Relaxed structures from a DFT study of interstitial Fe next to interstitial H in Si (Fd-3m)

They can include metastable forms and reference structures, such as a clean host or a free molecule. Learned potentials proposed many of the starting structures, and made any amorphous part.

A periodic cell (FeHSi216, charge +2, net moment 3 μB), relaxed in HSE06:
218
Lattice="16.3327 0 0 0 0 16.3327 0 -16.3327 0" pbc="T T T"
Si 3.343 -1.895 0.474
Si 0.689 -15.672 0.67
Si 11.568 -15.652 0.678
Si 6.134 -15.629 0.688
Si 3.403 -12.923 0.678
Si 8.853 -12.926 0.679
Si 14.3 -12.94 0.676
Si 0.678 -10.214 0.679
Si 6.132 -10.214 0.677
Si 11.58 -10.218 0.679
Si 3.415 -7.508 0.669
Si 8.871 -7.506 0.672
Si 14.283 -7.493 0.685
Si 0.662 -4.789 0.668
Si 6.169 -4.832 0.674
Si 11.568 -4.766 0.679
Si 8.853 -2.045 0.681
Si 14.283 -2.035 0.67
H 4.829 -2.462 0.859
Si 4.762 -14.279 2.041
Si 10.207 -14.293 2.039
Si 15.667 -14.297 2.042
Si 2.042 -11.569 2.041
Si 7.489 -11.572 2.042
Si 12.935 -11.583 2.04
Si 4.768 -8.86 2.041
Si 10.222 -8.86 2.042
Si 15.639 -8.864 2.037
Si 2.012 -6.195 2.032
Si 12.924 -6.129 2.039
Si 10.213 -3.404 2.042
Si 7.489 -0.685 2.033
Si 12.926 -0.681 2.042
Si 7.528 -6.158 2.053
Si 4.874 -3.487 2.123
Si 15.623 -3.397 2.05
Fe 2.192 -3.308 2.07
Si 2.037 -0.678 2.106
Si 8.844 -15.651 3.402
Si 3.428 -15.644 3.427
Si 14.276 -15.633 3.391
Si 0.686 -12.929 3.403
Si 6.128 -12.928 3.407
Si 11.562 -12.929 3.401
Si 3.404 -10.213 3.403
Si 8.85 -10.21 3.401
Si 14.285 -10.219 3.404
Si 0.646 -7.514 3.42
Si 6.142 -7.505 3.39
Si 11.572 -7.493 3.406
Si 8.864 -4.769 3.407
Si 14.283 -4.78 3.412
Si 11.568 -2.041 3.403
Si 3.327 -4.854 3.476
Si 0.589 -2.023 3.482
Si 6.159 -2.025 3.451
Si 2.044 -14.283 4.769
Si 7.488 -14.29 4.765
Si 12.924 -14.279 4.766
Si 4.767 -11.567 4.766
Si 10.207 -11.569 4.765
Si 15.655 -11.57 4.763
Si 2.044 -8.853 4.761
Si 7.495 -8.853 4.772
Si 12.929 -8.855 4.765
Si 4.827 -6.136 4.785
Si 10.218 -6.129 4.769
Si 15.636 -6.138 4.773
Si 2.001 -3.388 4.824
Si 7.518 -3.41 4.783
Si 12.929 -3.401 4.763
Si 4.771 -0.677 4.788
Si 10.21 -0.676 4.761
Si 15.606 -0.614 4.816
Si 0.693 -15.63 6.147
Si 6.137 -15.646 6.138
Si 11.568 -15.647 6.123
Si 3.41 -12.927 6.128
Si 8.848 -12.929 6.125
Si 14.292 -12.925 6.125
Si 0.682 -10.21 6.126
Si 6.128 -10.209 6.126
Si 11.567 -10.211 6.127
Si 3.395 -7.477 6.116
Si 8.853 -7.487 6.127
Si 14.282 -7.498 6.135
Si 0.649 -4.786 6.147
Si 11.576 -4.766 6.129
Si 6.147 -4.745 6.147
Si 3.411 -2.034 6.142
Si 8.865 -2.034 6.136
Si 14.278 -2.045 6.138
Si 4.767 -14.288 7.49
Si 10.21 -14.288 7.486
Si 15.647 -14.278 7.495
Si 2.044 -11.568 7.484
Si 7.489 -11.569 7.487
Si 12.93 -11.568 7.488
Si 15.654 -8.851 7.488
Si 4.771 -8.835 7.475
Si 10.21 -8.849 7.489
Si 2.043 -6.125 7.492
Si 7.497 -6.13 7.494
Si 12.93 -6.128 7.492
Si 4.766 -3.401 7.499
Si 10.218 -3.403 7.49
Si 15.642 -3.399 7.499
Si 2.04 -0.678 7.498
Si 7.495 -0.68 7.492
Si 12.922 -0.673 7.491
Si 3.406 -15.647 8.849
Si 8.854 -15.649 8.849
Si 14.287 -15.648 8.846
Si 6.129 -12.927 8.847
Si 11.57 -12.929 8.847
Si 3.403 -10.195 8.832
Si 8.849 -10.208 8.848
Si 14.291 -10.208 8.849
Si 0.681 -7.49 8.848
Si 6.128 -7.485 8.848
Si 8.854 -4.761 8.849
Si 0.681 -12.921 8.85
Si 11.568 -7.487 8.85
Si 3.403 -4.765 8.851
Si 14.286 -4.766 8.855
Si 0.677 -2.041 8.852
Si 6.131 -2.037 8.851
Si 11.57 -2.04 8.854
Si 2.041 -14.286 10.204
Si 7.493 -14.288 10.206
Si 12.929 -14.288 10.209
Si 4.768 -11.551 10.19
Si 10.21 -11.568 10.207
Si 15.652 -11.565 10.212
Si 2.043 -8.849 10.206
Si 7.489 -8.847 10.207
Si 12.931 -8.847 10.208
Si 4.767 -6.126 10.208
Si 10.21 -6.125 10.21
Si 15.654 -6.126 10.207
Si 2.041 -3.402 10.206
Si 7.492 -3.402 10.207
Si 12.928 -3.403 10.213
Si 4.768 -0.675 10.206
Si 10.21 -0.677 10.211
Si 15.646 -0.677 10.204
Si 3.4 -12.904 11.543
Si 11.572 -15.65 11.57
Si 0.672 -15.646 11.558
Si 6.13 -15.647 11.563
Si 8.852 -12.929 11.568
Si 14.29 -12.928 11.568
Si 0.681 -10.206 11.571
Si 6.129 -10.207 11.565
Si 11.571 -10.208 11.567
Si 3.409 -7.492 11.563
Si 8.849 -7.486 11.567
Si 14.292 -7.485 11.566
Si 0.685 -4.766 11.565
Si 6.133 -4.766 11.563
Si 11.565 -4.763 11.572
Si 3.404 -2.039 11.559
Si 8.85 -2.04 11.568
Si 14.29 -2.038 11.567
Si 10.212 -14.289 12.929
Si 15.651 -14.289 12.927
Si 4.776 -14.25 12.889
Si 2.041 -11.569 12.929
Si 7.493 -11.566 12.925
Si 12.93 -11.568 12.928
Si 4.766 -8.852 12.926
Si 10.21 -8.846 12.926
Si 15.65 -8.846 12.928
Si 2.044 -6.134 12.92
Si 7.488 -6.126 12.928
Si 12.929 -6.127 12.924
Si 4.77 -3.398 12.913
Si 10.205 -3.401 12.933
Si 15.651 -3.407 12.918
Si 2.039 -0.675 12.908
Si 7.492 -0.674 12.926
Si 12.93 -0.681 12.93
Si 3.374 -15.58 14.219
Si 8.851 -15.65 14.29
Si 14.289 -15.649 14.286
Si 0.672 -12.926 14.29
Si 6.129 -12.921 14.286
Si 11.573 -12.931 14.29
Si 3.405 -10.211 14.287
Si 8.855 -10.21 14.287
Si 14.289 -10.206 14.288
Si 0.688 -7.49 14.287
Si 6.137 -7.5 14.283
Si 11.568 -7.484 14.286
Si 3.438 -4.79 14.264
Si 8.842 -4.763 14.291
Si 14.283 -4.755 14.281
Si 0.667 -2.026 14.273
Si 6.126 -2.043 14.279
Si 11.567 -2.04 14.29
Si 4.797 -0.546 15.536
Si 7.495 -14.28 15.645
Si 4.766 -11.567 15.649
Si 10.214 -11.569 15.649
Si 15.647 -11.567 15.649
Si 2.038 -8.858 15.648
Si 12.927 -8.848 15.646
Si 4.772 -6.148 15.647
Si 10.21 -6.123 15.648
Si 15.626 -6.143 15.628
Si 2.034 -3.443 15.582
Si 12.924 -3.405 15.65
Si 15.647 -0.682 15.647
Si 2.04 -14.279 15.652
Si 12.931 -14.293 15.651
Si 7.494 -8.855 15.65
Si 7.483 -3.4 15.661
Si 10.208 -0.679 15.651

A periodic cell (FeHSi216, charge +1, net moment 2 μB), relaxed in HSE06:
218
Lattice="16.3327 0 0 0 0 16.3327 0 -16.3327 0" pbc="T T T"
Si 6.133 -15.664 0.672
Si 11.556 -15.653 0.67
Si 0.672 -15.646 0.671
Si 3.387 -12.919 0.669
Si 8.844 -12.93 0.682
Si 14.282 -12.921 0.669
Si 0.674 -10.22 0.691
Si 6.122 -10.207 0.683
Si 11.565 -10.207 0.679
Si 3.402 -7.489 0.687
Si 8.847 -7.488 0.68
Si 14.288 -7.488 0.675
Si 0.684 -4.783 0.662
Si 6.129 -4.774 0.676
Si 11.567 -4.766 0.679
Si 3.41 -2.062 0.67
Si 8.846 -2.047 0.678
Si 14.282 -2.037 0.67
Si 10.206 -14.29 2.04
Si 15.64 -14.286 2.021
Si 4.807 -14.238 1.998
Si 7.489 -11.563 2.041
Si 12.927 -11.566 2.039
Si 4.759 -8.854 2.046
Si 10.207 -8.847 2.041
Si 15.65 -8.844 2.038
Si 2.04 -6.125 2.045
Si 7.484 -6.132 2.042
Si 12.928 -6.13 2.036
Si 4.77 -3.412 2.035
Si 10.204 -3.408 2.038
Si 15.632 -3.437 2
Si 2.049 -0.679 2.01
Si 7.49 -0.684 2.044
Si 12.907 -0.687 2.026
Si 2.036 -11.584 2.06
Si 3.48 -15.656 3.326
Si 8.85 -15.653 3.402
Si 14.253 -15.625 3.357
Si 0.662 -12.964 3.418
Si 6.136 -12.919 3.419
Si 11.562 -12.923 3.399
Si 3.395 -10.215 3.41
Si 8.844 -10.203 3.404
Si 14.291 -10.205 3.396
Si 0.679 -7.488 3.402
Si 6.118 -7.489 3.403
Si 11.57 -7.49 3.402
Si 3.406 -4.757 3.399
Si 8.848 -4.773 3.4
Si 14.284 -4.772 3.403
Si 0.658 -2.073 3.354
Si 6.135 -2.062 3.395
Si 11.56 -2.049 3.4
Si 15.553 -0.738 4.644
Si 2.068 -14.328 4.737
Si 7.494 -14.292 4.766
Si 12.917 -14.284 4.763
Si 4.745 -11.584 4.77
Si 10.204 -11.564 4.764
Si 15.653 -11.56 4.761
Si 7.471 -8.856 4.765
Si 2.04 -8.846 4.766
Si 12.931 -8.848 4.765
Si 4.76 -6.125 4.766
Si 10.197 -6.142 4.763
Si 15.652 -6.127 4.761
Si 2.035 -3.404 4.77
Si 7.495 -3.412 4.766
Si 12.902 -3.429 4.759
Si 4.795 -0.679 4.756
Si 10.208 -0.682 4.762
Fe 1.883 -0.389 4.922
Si 11.564 -15.651 6.124
Si 6.135 -15.646 6.133
Si 3.387 -12.964 6.143
Si 8.849 -12.927 6.128
Si 14.262 -12.89 6.108
Si 0.68 -10.205 6.126
Si 6.114 -10.22 6.131
Si 11.56 -10.199 6.126
Si 3.403 -7.488 6.126
Si 8.838 -7.5 6.125
Si 14.291 -7.485 6.125
Si 0.675 -4.768 6.131
Si 6.143 -4.783 6.121
Si 11.552 -4.784 6.125
Si 3.451 -2.073 6.147
Si 14.267 -2.069 6.099
Si 8.851 -2.044 6.124
Si 0.328 -15.933 6.477
H 15.832 -0.589 7.305
Si 4.784 -14.286 7.497
Si 10.209 -14.289 7.488
Si 15.589 -14.169 7.549
Si 2.044 -11.56 7.485
Si 7.491 -11.565 7.489
Si 12.913 -11.553 7.493
Si 4.767 -8.844 7.488
Si 10.206 -8.842 7.489
Si 15.65 -8.845 7.487
Si 2.045 -6.127 7.486
Si 7.497 -6.133 7.491
Si 12.932 -6.123 7.486
Si 4.805 -3.437 7.506
Si 10.214 -3.402 7.486
Si 15.66 -3.391 7.477
Si 7.494 -0.684 7.487
Si 12.945 -0.666 7.473
Si 2.161 -0.738 7.584
Si 8.85 -15.65 8.848
Si 3.409 -10.205 8.847
Si 14.288 -10.202 8.85
Si 0.68 -7.485 8.847
Si 6.13 -7.488 8.85
Si 11.571 -7.482 8.848
Si 8.853 -4.762 8.848
Si 14.296 -4.755 8.842
Si 11.581 -2.033 8.838
Si 3.448 -15.625 8.885
Si 14.272 -15.619 8.866
Si 0.697 -12.89 8.876
Si 6.137 -12.921 8.856
Si 11.563 -12.927 8.853
Si 8.848 -10.203 8.85
Si 3.402 -4.772 8.854
Si 0.706 -2.068 8.871
Si 6.135 -2.037 8.855
Si 2.042 -14.284 10.221
Si 7.489 -14.293 10.213
Si 12.905 -14.286 10.232
Si 4.766 -11.566 10.211
Si 10.203 -11.566 10.211
Si 15.644 -11.553 10.225
Si 2.04 -8.848 10.207
Si 7.487 -8.847 10.212
Si 12.927 -8.845 10.211
Si 4.769 -6.13 10.21
Si 10.211 -6.123 10.209
Si 15.652 -6.123 10.206
Si 2.046 -3.429 10.236
Si 7.491 -3.407 10.212
Si 12.935 -3.396 10.203
Si 4.779 -0.687 10.231
Si 10.212 -0.681 10.205
Si 15.664 -0.666 10.192
Si 0.681 -15.651 11.573
Si 6.135 -15.653 11.581
Si 11.555 -15.653 11.583
Si 3.406 -12.923 11.576
Si 8.846 -12.93 11.573
Si 14.284 -12.927 11.575
Si 0.679 -10.199 11.577
Si 6.126 -10.207 11.573
Si 11.567 -10.207 11.571
Si 3.403 -7.49 11.568
Si 8.849 -7.484 11.57
Si 14.289 -7.482 11.567
Si 0.68 -4.784 11.586
Si 6.126 -4.766 11.57
Si 11.573 -4.76 11.565
Si 3.405 -2.049 11.578
Si 8.851 -2.042 11.567
Si 14.3 -2.033 11.556
Si 4.765 -14.29 12.932
Si 10.199 -14.291 12.938
Si 15.65 -14.289 12.929
Si 2.041 -11.564 12.934
Si 7.485 -11.569 12.933
Si 12.926 -11.566 12.934
Si 4.764 -8.847 12.931
Si 10.207 -8.847 12.931
Si 15.648 -8.842 12.931
Si 2.042 -6.142 12.941
Si 7.487 -6.126 12.931
Si 12.929 -6.123 12.927
Si 4.767 -3.408 12.934
Si 10.21 -3.404 12.927
Si 15.652 -3.402 12.924
Si 2.043 -0.682 12.93
Si 7.491 -0.685 12.934
Si 12.933 -0.681 12.926
Si 3.403 -15.653 14.288
Si 8.843 -15.654 14.295
Si 14.29 -15.65 14.288
Si 0.677 -12.927 14.289
Si 6.123 -12.93 14.293
Si 11.565 -12.93 14.292
Si 3.401 -10.203 14.293
Si 8.846 -10.208 14.292
Si 14.287 -10.203 14.29
Si 0.68 -7.5 14.299
Si 6.126 -7.488 14.291
Si 11.568 -7.484 14.289
Si 3.405 -4.773 14.29
Si 8.849 -4.764 14.289
Si 14.29 -4.762 14.285
Si 0.681 -2.044 14.286
Si 6.128 -2.047 14.292
Si 11.57 -2.042 14.286
Si 2.039 -14.292 15.644
Si 12.925 -14.293 15.649
Si 4.764 -11.563 15.649
Si 15.648 -11.565 15.647
Si 15.646 -6.133 15.641
Si 2.039 -3.412 15.643
Si 12.926 -3.407 15.647
Si 4.761 -0.684 15.648
Si 10.203 -0.685 15.646
Si 15.65 -0.684 15.644
Si 7.486 -14.289 15.651
Si 10.205 -11.569 15.653
Si 2.04 -8.856 15.666
Si 7.485 -8.848 15.653
Si 12.926 -8.847 15.65
Si 4.763 -6.132 15.654
Si 10.207 -6.126 15.651
Si 7.486 -3.407 15.651

A periodic cell (FeHSi216, net moment 3 μB), relaxed in HSE06:
218
Lattice="16.3327 0 0 0 0 16.3327 0 -16.3327 0" pbc="T T T"
Si 3.319 -1.891 0.529
Si 6.129 -15.651 0.698
Si 11.56 -15.658 0.682
Si 0.645 -15.628 0.666
Si 3.395 -12.93 0.681
Si 8.847 -12.932 0.682
Si 14.274 -12.924 0.678
Si 0.671 -10.213 0.683
Si 6.123 -10.213 0.681
Si 11.565 -10.209 0.681
Si 3.396 -7.494 0.684
Si 8.85 -7.493 0.679
Si 14.283 -7.493 0.686
Si 0.678 -4.782 0.677
Si 6.131 -4.824 0.669
Si 11.561 -4.766 0.683
Si 8.824 -2.053 0.691
Si 14.286 -2.038 0.676
H 5.784 -2.213 0.852
Si 4.918 -3.187 1.825
Si 4.76 -14.285 2.042
Si 10.207 -14.291 2.046
Si 15.633 -14.277 2.04
Si 2.035 -11.57 2.042
Si 7.485 -11.572 2.043
Si 12.921 -11.567 2.044
Si 4.761 -8.854 2.043
Si 10.207 -8.85 2.042
Si 15.643 -8.854 2.045
Si 7.489 -6.148 2.049
Si 12.925 -6.125 2.042
Fe 2.287 -3.371 2.01
Si 10.199 -3.405 2.043
Si 15.639 -3.404 2.042
Si 12.923 -0.685 2.044
Si 2.006 -0.623 2.037
Si 2.065 -6.143 2.081
Si 7.473 -0.693 2.064
Si 8.846 -15.652 3.399
Si 14.289 -15.656 3.4
Si 3.408 -15.649 3.409
Si 0.675 -12.931 3.403
Si 6.123 -12.93 3.406
Si 11.57 -12.934 3.404
Si 3.398 -10.211 3.404
Si 8.851 -10.216 3.404
Si 14.283 -10.212 3.405
Si 0.664 -7.489 3.404
Si 6.139 -7.512 3.405
Si 11.565 -7.488 3.405
Si 3.48 -4.802 3.44
Si 8.838 -4.767 3.405
Si 14.288 -4.771 3.409
Si 0.678 -2.039 3.42
Si 11.561 -2.045 3.405
Si 6.131 -2.03 3.462
Si 2.039 -14.291 4.764
Si 7.485 -14.294 4.764
Si 12.929 -14.296 4.766
Si 4.76 -11.57 4.766
Si 10.208 -11.577 4.766
Si 15.649 -11.569 4.765
Si 7.492 -8.864 4.773
Si 12.924 -8.85 4.766
Si 2.039 -8.843 4.76
Si 4.813 -6.151 4.789
Si 10.202 -6.127 4.765
Si 15.643 -6.131 4.769
Si 2.065 -3.442 4.781
Si 7.489 -3.411 4.787
Si 12.924 -3.404 4.763
Si 4.754 -0.677 4.788
Si 10.204 -0.678 4.765
Si 15.644 -0.675 4.782
Si 0.684 -15.651 6.132
Si 11.565 -15.654 6.126
Si 6.12 -15.645 6.133
Si 3.399 -12.93 6.126
Si 8.842 -12.933 6.127
Si 14.289 -12.931 6.125
Si 0.678 -10.205 6.123
Si 6.121 -10.214 6.131
Si 11.565 -10.212 6.127
Si 3.403 -7.485 6.124
Si 8.846 -7.491 6.129
Si 14.283 -7.491 6.129
Si 0.664 -4.765 6.127
Si 11.565 -4.767 6.126
Si 3.396 -2.046 6.132
Si 8.85 -2.041 6.131
Si 14.283 -2.048 6.131
Si 6.139 -4.767 6.151
Si 4.759 -14.288 7.491
Si 10.204 -14.293 7.487
Si 15.647 -14.291 7.487
Si 2.037 -11.567 7.484
Si 7.482 -11.574 7.49
Si 12.927 -11.572 7.488
Si 10.206 -8.852 7.49
Si 4.76 -8.848 7.486
Si 15.649 -8.848 7.487
Si 2.039 -6.122 7.481
Si 7.492 -6.135 7.502
Si 12.924 -6.128 7.489
Si 4.761 -3.404 7.492
Si 10.207 -3.404 7.489
Si 15.643 -3.407 7.492
Si 2.035 -0.687 7.493
Si 7.481 -0.681 7.487
Si 12.924 -0.68 7.488
Si 3.399 -15.654 8.848
Si 8.842 -15.653 8.847
Si 14.285 -15.652 8.847
Si 0.676 -12.929 8.845
Si 11.564 -12.932 8.848
Si 3.398 -10.206 8.844
Si 8.842 -10.212 8.85
Si 14.288 -10.21 8.848
Si 0.678 -7.485 8.843
Si 3.398 -4.766 8.849
Si 11.564 -2.043 8.847
Si 6.12 -12.931 8.852
Si 6.121 -7.493 8.853
Si 11.565 -7.489 8.85
Si 8.851 -4.766 8.854
Si 14.283 -4.767 8.85
Si 0.67 -2.044 8.851
Si 6.123 -2.043 8.851
Si 2.036 -14.29 10.205
Si 7.482 -14.294 10.21
Si 12.924 -14.293 10.209
Si 4.76 -11.564 10.202
Si 10.203 -11.572 10.211
Si 15.648 -11.57 10.208
Si 7.482 -8.852 10.212
Si 2.037 -8.846 10.206
Si 12.927 -8.849 10.21
Si 4.76 -6.128 10.209
Si 10.208 -6.128 10.215
Si 15.649 -6.127 10.207
Si 2.035 -3.404 10.208
Si 7.485 -3.405 10.21
Si 12.921 -3.406 10.205
Si 4.76 -0.682 10.21
Si 10.203 -0.682 10.207
Si 15.642 -0.681 10.208
Si 0.672 -15.651 11.564
Si 6.121 -15.654 11.571
Si 11.56 -15.653 11.57
Si 3.396 -12.919 11.557
Si 8.841 -12.933 11.572
Si 14.285 -12.93 11.568
Si 0.676 -10.207 11.567
Si 6.12 -10.214 11.569
Si 11.564 -10.21 11.57
Si 3.399 -7.488 11.568
Si 8.842 -7.488 11.571
Si 14.289 -7.487 11.569
Si 0.675 -4.765 11.569
Si 6.123 -4.768 11.569
Si 11.57 -4.765 11.572
Si 3.395 -2.042 11.568
Si 8.847 -2.044 11.57
Si 14.274 -2.04 11.562
Si 4.76 -14.272 12.91
Si 10.199 -14.296 12.934
Si 15.646 -14.29 12.929
Si 2.036 -11.567 12.929
Si 7.482 -11.572 12.933
Si 12.924 -11.571 12.931
Si 4.759 -8.853 12.926
Si 10.204 -8.848 12.931
Si 15.647 -8.849 12.929
Si 2.039 -6.126 12.929
Si 7.485 -6.126 12.932
Si 12.929 -6.128 12.934
Si 4.76 -3.404 12.923
Si 10.207 -3.407 12.929
Si 15.633 -3.402 12.915
Si 2.035 -0.675 12.923
Si 7.482 -0.688 12.931
Si 12.917 -0.682 12.931
Si 8.84 -15.659 14.297
Si 3.397 -15.623 14.262
Si 14.276 -15.647 14.285
Si 0.672 -12.926 14.289
Si 6.121 -12.933 14.293
Si 11.56 -12.931 14.291
Si 3.399 -10.21 14.292
Si 8.842 -10.209 14.292
Si 14.285 -10.209 14.291
Si 0.684 -7.494 14.289
Si 6.12 -7.495 14.283
Si 11.565 -7.488 14.292
Si 3.408 -4.77 14.287
Si 8.846 -4.761 14.29
Si 14.289 -4.762 14.294
Si 6.129 -2.06 14.289
Si 0.645 -2.028 14.266
Si 11.56 -2.043 14.296
Si 2.035 -14.285 15.646
Si 4.754 -6.15 15.648
Si 10.204 -6.126 15.649
Si 15.644 -6.143 15.646
Si 2.006 -3.399 15.594
Si 15.634 -0.674 15.645
Si 4.797 -0.627 15.598
Si 7.482 -14.293 15.658
Si 12.917 -14.293 15.653
Si 4.76 -11.572 15.652
Si 10.203 -11.569 15.653
Si 15.642 -11.57 15.652
Si 2.035 -8.855 15.658
Si 7.481 -8.849 15.652
Si 12.924 -8.85 15.651
Si 7.473 -3.426 15.664
Si 12.923 -3.406 15.655
Si 10.193 -0.692 15.663
